Relaxed crystal structures

Tm3CoSi2 (Pnma), relaxed in r2SCAN:
{"group": "Pnma", "cell": {"a": 11.138, "b": 4.037, "c": 10.963}, "sites": [["Tm", "4c", 0.0587, 0.25, 0.1232], ["Tm", "4c", 0.2182, 0.25, 0.7987], ["Tm", "4c", 0.3831, 0.25, 0.0574], ["Co", "4c", 0.1298, 0.25, 0.3598], ["Si", "4c", 0.3007, 0.25, 0.4912], ["Si", "4c", 0.4753, 0.25, 0.8139]]}

DyCo3Si2 (Imma), relaxed in r2SCAN:
{"group": "Imma", "cell": {"a": 6.78, "b": 8.994, "c": 5.208}, "sites": [["Dy", "4e", 0, 0.25, 0.7152], ["Co", "4c", 0.25, 0.25, 0.25], ["Co", "8f", 0.2787, 0, 0], ["Si", "8h", 0, 0.0798, 0.2028]]}

LaCo6Si4 (P-6m2), relaxed in r2SCAN:
{"group": "P-6m2", "cell": {"a": 6.623, "c": 3.657}, "sites": [["La", "1a", 0, 0, 0], ["Co", "3j", 0.5347, 0.4653, 0], ["Co", "3k", 0.2081, 0.7919, 0.5], ["Si", "1c", "1/3", "2/3", 0], ["Si", "3k", 0.796, 0.204, 0.5]]}

La3Co4Si4 (I-43m), relaxed in r2SCAN:
{"group": "I-43m", "cell": {"a": 7.311}, "sites": [["La", "6b", 0, 0.5, 0.5], ["Co", "8c", 0.1308, 0.1308, 0.1308], ["Si", "8c", 0.3143, 0.3143, 0.3143]]}

La3Co4Si4 (Immm), relaxed in r2SCAN:
{"group": "Immm", "cell": {"a": 4.202, "b": 4.097, "c": 23.415}, "sites": [["La", "2a", 0, 0, 0], ["La", "4j", 0.5, 0, 0.3492], ["Co", "4j", 0.5, 0, 0.101], ["Co", "4i", 0, 0, 0.2486], ["Si", "4j", 0.5, 0, 0.2039], ["Si", "4i", 0, 0, 0.4475]]}

SmCoSi (P4/nmm), relaxed in r2SCAN:
{"group": "P4/nmm", "origin": 2, "cell": {"a": 4.03, "c": 6.784}, "sites": [["Sm", "2c", 0.25, 0.25, 0.3116], ["Co", "2a", 0.75, 0.25, 0], ["Si", "2c", 0.25, 0.25, 0.8243]]}

SmCoSi (P4/nmm), no spin, relaxed in r2SCAN:
{"group": "P4/nmm", "origin": 2, "cell": {"a": 3.869, "c": 7.47}, "sites": [["Sm", "2c", 0.25, 0.25, 0.3092], ["Co", "2a", 0.75, 0.25, 0], ["Si", "2c", 0.25, 0.25, 0.8358]]}

DyCo3Si2 (P6/mmm), relaxed in r2SCAN:
{"group": "P6/mmm", "cell": {"a": 5.149, "c": 3.476}, "sites": [["Dy", "1a", 0, 0, 0], ["Co", "3g", 0.5, 0, 0.5], ["Si", "2c", "1/3", "2/3", 0]]}
